Relaxed surfaces of Mg2MnNb2O8 (C2/c)

Miller indices refer to the conventional cell with roughly a = 19.4 Å, b = 6.1 Å, c = 5.2 Å, beta = 90.3°. A slab's termination, or an adsorbate's site, needn't be the most stable one. Unless it was free, the lattice is the bulk crystal's, which may come from another functional.

A (100) slab (8 Mg, 4 Mn, 8 Nb and 32 O atoms), relaxed in r2SCAN+U:
52
Lattice="5.1538 0 0 0 5.9773 0 0 0 34.0052" pbc="T T F"
Mn 3.915 5.115 7.924
O 3.161 0.822 8.423
O 0.627 5.106 8.445
O 0.377 2.386 8.844
O 2.989 3.609 8.766
Nb 3.872 1.97 9.622
Nb 1.266 3.942 9.684
O 2.362 2.369 10.984
O 4.933 3.652 11.042
O 4.57 0.857 11.059
O 2.008 5.112 11.073
Mg 1.293 0.849 11.77
Mg 3.856 5.164 11.85
Mg 3.893 2.174 12.566
Mg 1.317 3.849 12.611
O 0.61 2.123 13.303
O 3.185 3.865 13.337
O 2.823 0.64 13.369
O 0.242 5.357 13.399
Nb 1.35 1.02 14.722
Nb 3.93 4.971 14.758
O 4.801 0.643 15.604
O 2.222 5.356 15.605
O 2.121 2.245 15.823
O 4.703 3.74 15.843
Mn 3.887 2.018 17.002
Mn 1.321 3.96 17.008
O 0.505 2.239 18.166
O 3.087 3.733 18.187
O 2.985 0.623 18.405
O 0.407 5.336 18.406
Nb 1.277 1.007 19.252
Nb 3.858 4.958 19.288
O 4.965 0.621 20.611
O 2.385 5.338 20.64
O 2.022 2.114 20.673
O 4.597 3.855 20.706
Mg 3.891 2.13 21.399
Mg 1.314 3.805 21.444
Mg 1.351 0.815 22.16
Mg 3.914 5.129 22.24
O 3.199 0.867 22.937
O 0.637 5.122 22.95
O 0.273 2.327 22.968
O 2.845 3.61 23.026
Nb 3.941 2.037 24.326
Nb 1.335 4.008 24.387
O 2.218 2.37 25.244
O 4.829 3.593 25.165
O 4.58 0.874 25.566
O 2.047 5.156 25.586
Mn 1.292 0.863 26.086

A (100) slab (8 Mg, 4 Mn, 8 Nb and 32 O atoms), relaxed in r2SCAN+U:
52
Lattice="5.1538 0 0 0 5.9773 0 0 0 33.2164" pbc="T T F"
Mg 3.959 5.054 7.855
O 3.151 0.749 8.178
O 0.665 5.057 8.165
O 0.388 2.283 8.336
O 2.977 3.538 8.365
Mg 1.372 0.695 9.041
Nb 3.954 2.014 9.35
Nb 1.33 3.837 9.491
O 2.168 2.16 10.365
O 4.823 0.748 10.493
O 4.804 3.612 10.455
O 2.089 5.225 10.51
Mn 3.883 5.072 11.703
Mn 1.261 1.003 11.927
O 3.099 0.794 12.955
O 0.475 5.277 12.968
O 0.388 2.414 13.232
O 2.954 3.679 13.189
Nb 3.824 2.043 14.062
Nb 1.26 4.065 14.07
O 2.359 2.426 15.419
O 4.941 3.69 15.429
O 4.568 0.942 15.489
O 1.995 5.179 15.482
Mg 1.284 0.907 16.215
Mg 3.863 5.212 16.214
Mg 3.895 2.223 17.002
Mg 1.319 3.896 17.001
O 0.609 2.19 17.735
O 3.189 3.931 17.728
O 2.817 0.701 17.787
O 0.245 5.415 17.797
Nb 1.344 1.076 19.146
Nb 3.934 5.032 19.154
O 4.803 0.69 20.028
O 2.216 5.402 19.985
O 2.129 2.289 20.248
O 4.659 3.783 20.261
Mn 1.342 3.992 21.289
Mn 3.875 2.083 21.513
O 0.515 2.236 22.706
O 2.935 3.737 22.723
O 2.954 0.624 22.762
O 0.436 5.148 22.852
Nb 1.274 0.848 23.725
Nb 3.803 5.003 23.866
Mg 1.232 3.683 24.176
O 4.781 0.549 24.851
O 2.216 5.272 24.88
O 4.606 3.738 25.038
O 1.938 2.068 25.051
Mg 3.799 2.065 25.362

A (010) slab (16 Mg, 8 Mn, 16 Nb and 64 O atoms), relaxed in r2SCAN+U:
104
Lattice="5.1538 0 0 -0.0536 19.2252 0 0 0 25.4737" pbc="T T F"
O 5.079 1.263 7.4
O 2.599 17.963 7.4
O 2.173 3.504 7.473
O 2.774 8.35 7.505
O 4.903 10.875 7.505
O 0.35 15.721 7.473
O 4.372 5.881 7.614
O 3.305 13.344 7.614
Mg 0.983 5.132 7.76
Mg 1.54 14.093 7.76
Mn 1.262 9.613 7.962
Nb 1.097 2.205 8.369
Nb 1.426 17.02 8.369
Mn 3.865 0 8.558
Nb 3.664 7.301 8.671
Nb 4.014 11.924 8.671
Mg 3.506 4.37 8.771
Mg 4.171 14.855 8.771
O 0.18 3.744 9.076
O 2.15 5.95 9.105
O 0.2 8.219 9.073
O 2.323 11.006 9.073
O 0.373 13.276 9.105
O 2.344 15.481 9.076
O 2.265 1.113 9.296
O 0.258 18.112 9.296
O 2.79 8.225 10.331
O 4.887 11 10.331
O 4.824 1.38 10.382
O 4.747 6.098 10.419
O 2.93 13.128 10.419
O 2.854 17.845 10.382
O 2.912 3.687 10.593
O 4.765 15.538 10.593
Mg 1.078 4.538 10.654
Mg 1.446 14.688 10.654
Nb 1.089 7.407 10.754
Nb 1.434 11.818 10.754
Mn 1.288 0 10.922
Nb 3.848 2.32 11.622
Nb 3.829 16.905 11.622
Mn 3.839 9.613 11.7
Mg 3.652 5.267 11.877
O 1.806 5.99 11.879
O 0.717 13.235 11.879
Mg 4.025 13.959 11.877
O 0.392 8.494 12.015
O 2.131 10.732 12.015
O 5.141 3.73 12.116
O 2.536 15.496 12.116
O 2.239 1.407 12.224
O 0.285 17.818 12.224
O 4.816 1.407 13.248
O 2.861 17.818 13.248
O 2.565 3.73 13.356
O -0.041 15.496 13.356
O 2.969 8.494 13.461
O 4.708 10.732 13.461
Mg 1.076 5.268 13.598
O 4.383 5.99 13.595
O 3.294 13.235 13.595
Mg 1.447 13.958 13.598
Mn 1.262 9.613 13.776
Nb 1.271 2.32 13.85
Nb 1.252 16.905 13.85
Mn 3.865 0 14.552
Nb 3.667 7.406 14.722
Nb 4.011 11.819 14.722
Mg 3.655 4.536 14.819
Mg 4.022 14.689 14.819
O 0.336 3.687 14.88
O 2.187 15.538 14.88
O 2.246 1.379 15.09
O 2.171 6.097 15.056
O 0.214 8.224 15.145
O 2.31 11.001 15.145
O 0.352 13.129 15.056
O 0.278 17.846 15.09
O 4.841 1.113 16.179
O 2.836 18.112 16.179
O 2.757 3.744 16.397
O 4.728 5.949 16.37
O 2.778 8.218 16.403
O 4.9 11.007 16.403
O 2.949 13.276 16.37
O 4.921 15.481 16.397
Mg 0.929 4.37 16.702
Mg 1.594 14.855 16.702
Nb 1.087 7.301 16.805
Nb 1.436 11.924 16.805
Mn 1.288 0 16.917
Nb 3.675 2.206 17.105
Nb 4.003 17.019 17.105
Mn 3.839 9.613 17.513
Mg 3.561 5.132 17.715
Mg 4.116 14.093 17.715
O 1.795 5.88 17.861
O 0.728 13.345 17.861
O 4.751 3.504 18.001
O 0.197 8.35 17.971
O 2.326 10.875 17.971
O 2.927 15.722 18.001
O 2.5 1.265 18.073
O 0.023 17.961 18.073

A (201) slab (12 Mg, 6 Mn, 12 Nb and 48 O atoms), relaxed in r2SCAN+U:
78
Lattice="5.9773 0 0 -2.9887 10.9198 0 0 0 29.109" pbc="T T F"
O -0.381 8.546 7.116
O 5.005 0.04 7.679
O 2.23 7.914 7.908
Nb 1.011 9.414 7.948
O -0.555 10.911 8.247
Mg -1.846 8.116 8.297
Mn 4.973 1.623 8.888
O 2.615 4.878 8.858
Mg 1.324 6.437 8.916
O -0.767 6.602 9.471
O -0.873 3.63 9.623
O 0.671 9.187 9.834
Nb 4.046 5.111 9.95
Nb 1.975 0.006 9.975
O -2.041 9.24 9.969
O 0.687 1.343 10.095
O 3.588 1.174 10.422
O 2.458 6.844 10.498
Mg 2.275 8.842 10.992
Mn 0.764 2.999 11.249
Mg -0.737 8.222 11.163
O 3.652 5.023 11.849
O 0.733 4.925 11.983
O -0.605 10.36 11.99
Nb 3.939 1.059 12.327
Nb 1.979 6.241 12.285
O 0.862 7.818 12.303
O 2.119 10.422 12.274
O 5.155 2.434 12.482
O 3.697 7.986 12.6
O 2.292 2.285 12.665
Mg -2.146 10.095 13.245
Mn -1.044 4.29 13.431
Mg 0.825 9.376 13.558
O 2.428 6.262 14.175
O 3.597 0.601 14.256
O -0.687 6.13 14.402
O 0.846 0.708 14.536
Nb -1.912 7.472 14.529
Nb 1.911 2.318 14.572
O -0.847 9.082 14.565
O 0.686 3.661 14.7
O 2.38 9.189 14.845
O 3.548 3.528 14.926
Mg 5.151 0.415 15.543
Mn 1.043 5.501 15.67
Mg -0.844 10.615 15.856
O 3.684 7.505 16.436
O 2.279 1.804 16.501
O 0.822 7.356 16.619
O 5.114 1.973 16.798
Nb 3.997 3.55 16.816
Nb 2.038 8.732 16.775
O 0.868 10.288 16.827
O -0.734 4.866 17.119
O -2.385 10.351 17.111
O 2.325 4.768 17.253
Mg 0.735 1.567 17.937
Mn -0.765 6.791 17.853
Mg 3.702 0.949 18.109
O 3.518 2.947 18.604
O 2.388 8.617 18.679
O -0.688 8.448 19.006
O 2.04 0.55 19.133
Nb -1.975 9.785 19.127
Nb 1.931 4.68 19.152
O 5.305 0.604 19.267
O 0.872 6.16 19.478
O 0.766 3.188 19.63
Mg 4.653 3.353 20.186
O 3.361 4.912 20.243
Mn 1.003 8.167 20.213
Mg 1.845 1.675 20.804
O -2.435 9.8 20.855
Nb 4.965 0.377 21.153
O 3.746 1.877 21.194
O 0.972 9.75 21.422
O 0.38 1.244 21.985

A (001) slab (8 Mg, 4 Mn, 8 Nb and 32 O atoms), relaxed in r2SCAN+U:
52
Lattice="5.9773 0 0 -2.9887 9.6127 0 0 0 24.6352" pbc="T T F"
O 2.795 2.532 7.309
O -0.563 6.662 7.478
O 5.53 1.322 7.65
O 2.076 5.632 7.814
Mg 1.328 3.733 8.045
Mg 4.005 5.588 8.325
Nb 4.198 2.283 8.446
Mn -2.232 9.501 8.55
Nb 0.899 6.941 8.553
O -0.745 3.913 8.736
O 2.059 8.399 8.941
O -0.747 8.322 9.484
O 2.453 3.613 9.661
O 3.69 1.371 10.066
O 0.755 1.219 10.173
O 0.617 6.039 10.183
O 3.878 5.976 10.283
Mg -0.783 4.506 10.922
Nb 1.992 2.279 11.006
Mn 1.959 9.543 10.96
Mg 2.242 5.152 11.054
Nb -1.095 7.444 11.128
O 0.86 3.674 11.738
O -2.381 8.484 11.874
O 3.693 3.616 12.044
O 0.555 8.289 11.976
O -0.703 6.036 12.592
O 2.435 1.363 12.661
O 5.371 1.168 12.763
O 2.13 5.979 12.898
Nb 4.085 2.208 13.509
Mg 0.749 4.5 13.583
Nb 0.998 7.373 13.631
Mn 1.031 0.109 13.678
Mg 3.773 5.146 13.716
O -0.888 3.676 14.354
O 2.374 3.613 14.454
O 2.235 8.433 14.464
O -0.699 8.281 14.57
O 0.537 6.039 14.976
O 3.737 1.33 15.153
O 0.931 1.253 15.697
O 3.735 5.739 15.9
Mn 5.223 0.151 16.087
Nb 2.091 2.711 16.085
Nb -1.208 7.369 16.191
Mg -1.014 4.064 16.312
Mg 1.662 5.919 16.592
O 0.915 4.021 16.823
O -2.541 8.329 16.987
O 3.553 2.99 17.159
O 0.194 7.12 17.328

A (311) slab (16 Mg, 8 Mn, 16 Nb and 64 O atoms), relaxed in r2SCAN+U:
104
Lattice="7.8924 0 0 -1.1195 11.2659 0 0 0 29.7543" pbc="T T F"
O 7.566 1.346 7.67
O 4.983 2.631 8.305
Mg 1.047 0.214 8.615
O 3.23 8.127 8.622
Mg 2.405 9.974 8.675
O 2.977 0.654 8.886
O 0.52 9.559 8.925
Nb 6.703 2.163 9.046
O 2.267 3.569 8.974
Nb 3.525 2.414 9.548
O 7.296 3.881 9.488
Mn 1.111 5.063 9.721
O -0.108 6.739 9.871
O -0.017 0.865 10.107
O 5.98 9.055 10.105
Mn 6.012 5.244 10.302
O 3.533 10.099 10.334
Nb 3.726 8.128 10.357
Nb -0.16 8.527 10.409
O 5.428 1.427 10.514
Mg 5.332 10.846 10.638
O 4.289 3.978 10.765
O 4.873 6.751 10.849
O 2.113 7.789 11.244
Mg 2.356 11.249 11.324
O 2.761 1.871 11.39
O 0.599 10.3 11.55
O 1.584 4.624 11.709
Mg 0.91 1.079 11.806
O 6.698 5.168 12.295
Nb 3.394 4.069 12.443
O -0.636 8.264 12.385
Mg 5.864 1.621 12.521
O 5.868 11.018 12.537
O -0.238 2.495 12.657
Mn 5.662 6.932 12.914
O 4.434 0.135 13.039
O 4.254 8.62 13.044
Nb 0.212 4.328 13.098
O 3.803 5.688 13.151
O 4.632 2.907 13.391
Mn 2.398 7.324 13.376
Nb -0.005 9.823 13.434
O 1.488 0.484 13.718
Mg 3.215 1.453 13.923
O 2.085 3.305 13.888
Nb 4.63 10.229 13.869
O 0.844 6.003 14.123
O 1.421 9.026 14.22
Mg 0.266 1.808 14.592
O 6.424 9.687 14.728
O 6.279 1.133 14.839
O 7.375 3.89 14.909
O 6.111 6.602 15.02
Mg 5.495 3.215 15.156
O 3.221 7.263 15.528
O 3.798 10.286 15.625
Mg 2.547 3.57 15.824
O 3.677 1.718 15.86
Nb 0.012 6.06 15.878
O 4.273 4.539 16.03
Nb 4.647 6.466 16.313
O 1.13 2.116 16.356
Mn 2.244 8.965 16.371
Nb 5.55 0.694 16.65
O 0.839 10.601 16.597
O 1.328 4.888 16.708
O 0.388 7.669 16.704
Mn 6.873 9.357 16.833
O 6 2.528 17.091
Mg -0.102 3.401 17.226
O 6.666 5.27 17.211
Nb 2.368 0.953 17.304
O 5.278 8.025 17.362
O 5.837 11.121 17.453
Mg 4.852 3.945 17.942
O 4.178 0.399 18.038
O 4.044 5.989 18.198
O 3 3.153 18.358
Mg 2.287 5.04 18.423
O 2.529 8.5 18.503
O -0.23 9.538 18.898
O 1.473 1.045 18.983
Mg 7.203 5.442 19.11
O 0.333 3.596 19.234
Nb 4.803 7.762 19.339
O 1.11 6.19 19.413
Nb 0.916 8.161 19.39
Mn 6.524 11.045 19.446
O 5.778 4.158 19.641
O 6.555 7.233 19.642
O 4.75 9.549 19.877
Mn 3.531 11.225 20.026
Nb 2.237 2.609 20.2
O 6.358 1.142 20.259
Nb 6.95 2.859 20.701
O 3.495 1.454 20.773
O 4.122 6.73 20.822
O 2.785 4.369 20.864
Mg 4.715 4.809 21.133
Mg 2.237 6.315 21.072
O 1.412 8.162 21.126
O 0.779 2.391 21.442
O 6.088 3.676 22.077
